Relaxed structures: C2/m NbSb2(10-1) on P21/m Pt6Si5(001)

2 cells of NbSb2(10-1) on 3 of Pt6Si5(001), with [010] along [010]; the film is strained by −2.0% and −3.8% in the plane and +2.1% along its normal. The learned potential PET-MAD placed the film on the substrate, for up to three pairs of terminations. DFT then relaxed up to 6 Å on each side of the interface, with the rest of the substrate held and the rest of the film rigid, and the same atoms of each slab alone.

The interface (12 Nb, 36 Pt, 24 Sb and 30 Si atoms), relaxed in r2SCAN+rVV10:
102
Lattice="3.5181 0 0 0 18.5224 0 0 0 40.32" pbc="T T F"
Pt 2.643 4.612 6.906
Pt 2.643 10.786 6.906
Pt 2.643 16.96 6.906
Si 2.643 0.788 7.027
Si 2.643 6.962 7.027
Si 2.643 13.136 7.027
Pt 0.883 2.346 7.07
Pt 0.883 8.52 7.07
Pt 0.883 14.694 7.07
Si 0.882 4.36 8.443
Si 0.882 10.534 8.443
Si 0.882 16.708 8.443
Si 0.879 1.571 9.278
Si 0.879 7.745 9.278
Si 0.879 13.919 9.278
Pt 2.636 5.979 9.368
Pt 2.636 12.153 9.368
Pt 2.636 18.327 9.368
Pt 0.879 4.264 10.877
Pt 0.879 10.438 10.877
Pt 0.879 16.612 10.877
Pt 2.637 1.985 10.951
Pt 2.637 8.159 10.951
Pt 2.637 14.333 10.951
Si 2.639 5.726 11.799
Si 2.639 11.9 11.799
Si 2.639 18.074 11.799
Si 0.879 2.625 12.658
Si 0.879 8.799 12.658
Si 0.879 14.973 12.658
Pt 0.879 4.956 13.623
Pt 0.879 11.13 13.623
Pt 0.879 17.304 13.623
Pt 2.639 1.218 13.671
Pt 2.639 7.393 13.671
Pt 2.639 13.567 13.671
Si 2.639 3.549 14.636
Si 2.639 9.724 14.636
Si 2.639 15.898 14.636
Si 0.879 0.448 15.495
Si 0.879 6.623 15.495
Si 0.879 12.797 15.495
Pt 0.879 4.187 16.325
Pt 0.879 10.447 16.342
Pt 0.879 16.548 16.323
Pt 2.638 1.892 16.411
Pt 2.638 8.084 16.389
Pt 2.638 14.264 16.434
Pt 0.879 0.229 17.931
Pt 0.879 6.342 17.946
Si 2.638 16.74 17.942
Si 2.638 4.439 17.982
Si 2.638 10.699 17.961
Pt 0.879 12.611 18.022
Si 2.638 1.738 18.849
Si 2.638 7.916 18.792
Si 2.638 14.116 18.883
Si 0.879 17.521 19.92
Pt 2.638 3.621 20.247
Si 0.879 5.183 20.212
Pt 2.638 9.897 20.168
Si 0.879 11.429 20.266
Pt 2.638 16.068 20.34
Pt 0.879 7.467 20.435
Pt 0.879 1.264 20.561
Pt 0.879 13.77 20.589
Sb 2.638 18.225 22.133
Sb 2.638 8.4 22.391
Sb 2.638 13.854 22.642
Sb 2.638 4.556 22.71
Nb 0.879 15.933 23.282
Nb 0.879 6.579 23.536
Nb 0.879 0.367 24.154
Nb 0.879 9.636 24.235
Sb 2.638 2.509 24.619
Sb 2.638 11.77 24.58
Sb 2.638 17.036 25.365
Sb 2.638 7.786 25.512
Sb 0.879 14.492 26.031
Sb 0.879 5.176 26.104
Sb 0.879 1.274 26.851
Sb 0.878 10.567 26.876
Nb 2.638 3.366 27.424
Nb 2.638 12.666 27.385
Nb 2.638 6.401 28.07
Nb 2.638 15.662 28.07
Sb 0.88 8.469 28.697
Sb 0.88 17.73 28.697
Sb 0.88 4.612 29.4
Sb 0.88 13.873 29.4
Sb 2.634 1.98 30.007
Sb 2.634 11.241 30.007
Sb 2.635 7.247 31.012
Sb 2.635 16.509 31.012
Nb 0.875 0.234 31.362
Nb 0.875 9.495 31.362
Nb 0.875 3.193 31.901
Nb 0.875 12.454 31.901
Sb 2.632 5.171 32.957
Sb 2.632 14.432 32.957
Sb 2.633 1.351 33.408
Sb 2.633 10.612 33.408

The strained slab of C2/m NbSb2(10-1) alone (12 Nb and 24 Sb atoms), relaxed in r2SCAN+rVV10:
36
Lattice="3.5181 0 0 0 18.5224 0 0 0 25.6" pbc="T T F"
Sb 2.637 8.482 7.205
Sb 2.637 17.744 7.205
Sb 2.637 4.621 7.606
Sb 2.637 13.882 7.607
Nb 0.878 6.654 8.595
Nb 0.878 15.915 8.595
Nb 0.878 0.343 9.169
Nb 0.878 9.603 9.169
Sb 2.637 2.574 9.59
Sb 2.637 11.835 9.59
Sb 2.637 7.829 10.532
Sb 2.637 17.09 10.532
Sb 0.879 5.218 11.129
Sb 0.879 14.479 11.129
Sb 0.878 1.299 11.867
Sb 0.878 10.56 11.867
Nb 2.638 3.391 12.442
Nb 2.638 12.652 12.441
Nb 2.638 6.419 13.117
Nb 2.638 15.681 13.117
Sb 0.88 8.487 13.744
Sb 0.88 17.748 13.744
Sb 0.88 4.63 14.447
Sb 0.88 13.892 14.447
Sb 2.634 1.998 15.054
Sb 2.634 11.259 15.054
Sb 2.635 7.265 16.059
Sb 2.635 16.526 16.059
Nb 0.874 0.252 16.409
Nb 0.874 9.513 16.409
Nb 0.875 3.211 16.948
Nb 0.875 12.472 16.948
Sb 2.632 5.189 18.004
Sb 2.632 14.45 18.004
Sb 2.633 1.369 18.455
Sb 2.633 10.63 18.455

The interface (12 Nb, 36 Pt, 24 Sb and 30 Si atoms), relaxed in r2SCAN+rVV10:
102
Lattice="3.5181 0 0 0 18.5224 0 0 0 40.32" pbc="T T F"
Si 0.884 3.258 6.756
Si 0.884 9.432 6.756
Si 0.884 15.607 6.756
Si 0.883 0.713 7.326
Pt 2.643 4.916 7.341
Si 0.883 6.887 7.326
Pt 2.643 11.09 7.341
Si 0.883 13.061 7.326
Pt 2.643 17.264 7.341
Pt 2.636 0.927 9.05
Pt 0.881 3.326 9.127
Pt 2.636 7.101 9.05
Pt 0.881 9.5 9.127
Pt 2.636 13.276 9.05
Pt 0.881 15.674 9.127
Si 2.641 4.798 9.89
Si 2.641 10.972 9.89
Si 2.641 17.146 9.89
Si 0.881 1.645 10.788
Si 0.881 7.819 10.788
Si 0.881 13.993 10.788
Pt 2.639 0.27 11.826
Pt 0.879 4.007 11.777
Pt 2.639 6.444 11.826
Pt 0.879 10.181 11.777
Pt 2.639 12.618 11.826
Pt 0.879 16.355 11.777
Si 2.639 2.601 12.79
Si 2.639 8.775 12.79
Si 2.639 14.949 12.79
Si 0.879 5.674 13.649
Si 0.879 11.848 13.649
Si 0.879 18.022 13.649
Pt 0.879 3.282 14.478
Pt 0.879 9.457 14.478
Pt 0.879 15.631 14.478
Pt 2.639 0.954 14.553
Pt 2.639 7.128 14.553
Pt 2.639 13.302 14.553
Si 2.639 3.544 16.102
Pt 0.881 5.43 16.111
Si 2.639 9.771 16.142
Pt 0.88 11.614 16.147
Si 2.639 15.908 16.107
Pt 0.88 17.785 16.132
Si 2.641 7.034 16.91
Si 2.64 0.808 16.96
Si 2.638 13.157 16.97
Pt 2.642 2.738 18.303
Pt 2.637 15.088 18.308
Pt 2.64 8.929 18.408
Si 0.882 4.271 18.456
Si 0.878 16.632 18.476
Pt 0.882 6.623 18.572
Si 0.881 10.457 18.612
Pt 0.882 0.418 18.653
Pt 0.879 12.734 18.683
Pt 2.643 5 20.247
Si 2.645 7.313 20.282
Pt 2.642 17.302 20.269
Pt 0.885 2.68 20.532
Pt 2.643 11.011 20.532
Pt 0.877 14.805 20.544
Si 2.644 1.091 20.612
Si 2.637 13.324 20.686
Pt 0.886 8.641 21.073
Sb 0.888 6.112 22.227
Sb 0.892 16.548 22.411
Sb 0.888 10.904 22.712
Sb 0.89 1.793 22.948
Nb 2.649 8.832 23.442
Nb 2.65 18.301 23.62
Nb 2.653 15.197 24.239
Nb 2.65 5.963 24.382
Sb 0.894 13.058 24.64
Sb 0.891 3.832 24.824
Sb 0.891 7.784 25.544
Sb 0.893 17.024 25.576
Sb 2.651 10.331 26.147
Sb 2.651 1.102 26.225
Sb 2.651 14.272 26.925
Sb 2.651 5.001 27.034
Nb 0.892 12.168 27.482
Nb 0.892 2.906 27.559
Nb 0.893 9.153 28.188
Nb 0.893 18.414 28.188
Sb 2.652 7.085 28.815
Sb 2.652 16.346 28.815
Sb 2.652 1.681 29.518
Sb 2.652 10.942 29.518
Sb 0.889 4.313 30.125
Sb 0.889 13.574 30.125
Sb 0.889 8.307 31.13
Sb 0.889 17.568 31.13
Nb 2.647 6.059 31.48
Nb 2.647 15.32 31.48
Nb 2.647 3.1 32.019
Nb 2.647 12.361 32.019
Sb 0.887 1.122 33.075
Sb 0.887 10.383 33.075
Sb 0.887 4.942 33.526
Sb 0.887 14.203 33.526

The interface (12 Nb, 36 Pt, 24 Sb and 30 Si atoms), relaxed in r2SCAN+rVV10:
102
Lattice="3.5181 0 0 0 18.5224 0 0 0 40.32" pbc="T T F"
Pt 2.647 2.641 6.915
Si 0.889 4.181 6.905
Pt 2.647 8.815 6.915
Si 0.889 10.355 6.905
Pt 2.647 14.989 6.915
Si 0.889 16.529 6.905
Pt 0.885 0.325 7.341
Pt 0.885 6.499 7.341
Pt 0.885 12.673 7.341
Si 2.645 0.949 8.912
Pt 2.639 4.784 8.865
Si 2.645 7.123 8.912
Pt 2.639 10.958 8.865
Si 2.645 13.297 8.912
Pt 2.639 17.132 8.865
Pt 0.884 2.506 9.212
Pt 0.884 8.681 9.212
Pt 0.884 14.855 9.212
Si 0.88 4.447 10.567
Si 0.88 10.621 10.567
Si 0.88 16.795 10.567
Si 0.879 1.69 11.409
Pt 2.637 5.998 11.372
Si 0.879 7.864 11.409
Pt 2.637 12.172 11.372
Si 0.879 14.038 11.409
Pt 2.637 18.346 11.372
Pt 2.639 1.943 13.041
Pt 0.879 4.272 12.966
Pt 2.639 8.117 13.041
Pt 0.879 10.446 12.966
Pt 2.639 14.291 13.041
Pt 0.879 16.62 12.966
Si 2.639 5.726 13.87
Si 2.639 11.9 13.87
Si 2.639 18.074 13.87
Si 0.879 2.625 14.728
Si 0.879 8.799 14.728
Si 0.879 14.973 14.728
Pt 0.879 4.983 15.64
Pt 0.879 11.192 15.615
Pt 2.638 1.175 15.683
Pt 2.639 7.368 15.687
Pt 2.639 13.623 15.847
Pt 0.877 17.205 15.83
Si 2.638 3.603 16.598
Si 2.638 9.751 16.618
Si 2.639 15.862 17.106
Si 0.879 0.461 17.539
Si 0.878 6.648 17.452
Si 0.878 12.779 17.703
Pt 0.878 10.448 18.229
Pt 2.637 1.979 18.266
Pt 0.878 4.278 18.335
Pt 2.637 8.086 18.345
Pt 0.888 16.808 18.672
Pt 2.637 13.993 18.78
Si 2.636 10.288 19.845
Si 2.637 4.802 19.921
Pt 0.878 6.529 19.938
Pt 0.877 0.806 20.076
Pt 0.876 12.092 20.447
Si 2.636 17.59 20.504
Si 2.637 2.522 20.57
Si 2.636 8.169 20.869
Si 2.635 13.397 21.465
Sb 0.875 15.741 22.042
Sb 0.876 6.434 22.505
Sb 0.876 10.404 22.649
Sb 0.877 0.972 22.714
Nb 2.635 17.485 23.456
Nb 2.635 8.346 23.557
Nb 2.635 14.509 24.004
Nb 2.635 5.271 24.326
Sb 0.876 3.127 24.636
Sb 0.875 12.398 24.605
Sb 0.876 16.298 25.408
Sb 0.876 7.132 25.569
Sb 2.635 0.396 26.088
Sb 2.635 9.757 26.135
Sb 2.634 13.645 26.802
Sb 2.634 4.312 26.941
Nb 0.875 2.217 27.443
Nb 0.875 11.554 27.444
Nb 0.876 8.498 28.106
Nb 0.876 17.759 28.106
Sb 2.635 6.431 28.733
Sb 2.635 15.692 28.733
Sb 2.635 1.026 29.436
Sb 2.635 10.287 29.436
Sb 0.872 3.658 30.044
Sb 0.872 12.919 30.044
Sb 0.872 7.652 31.049
Sb 0.872 16.913 31.049
Nb 2.63 5.404 31.398
Nb 2.63 14.666 31.398
Nb 2.63 2.445 31.938
Nb 2.63 11.707 31.938
Sb 0.869 0.468 32.993
Sb 0.869 9.729 32.993
Sb 0.87 4.287 33.445
Sb 0.87 13.549 33.445
